Relaxed structures from a DFT study of the gas-phase oxygen transfer CuCl + N2O → CuOCl + N2

They can include metastable forms and fragments. Learned potentials proposed many of the starting structures.

A free molecule (1 Cl, 1 Cu and 1 O atoms, triplet), relaxed in ωB97X-D3(BJ):
3
pbc="F F F"
Cu -0.092 -0.047 -0.062
Cl 1.442 0.846 0.989
O -1.35 -0.799 -0.926

A free molecule (1 Cl, 1 Cu and 1 O atoms, singlet), relaxed in ωB97X-D3(BJ):
3
pbc="F F F"
Cu -0.081 -0.043 -0.06
Cl 1.443 0.847 0.994
O -1.362 -0.804 -0.934

The reactants' complex (1 Cl, 1 Cu, 2 N and 1 O atoms, singlet), relaxed in ωB97X-D3(BJ):
5
pbc="F F F"
Cu -1.149 0.216 0.752
Cl -2.871 0.538 1.879
N 0.404 -0.076 -0.264
N 1.325 -0.249 -0.867
O 2.291 -0.43 -1.5
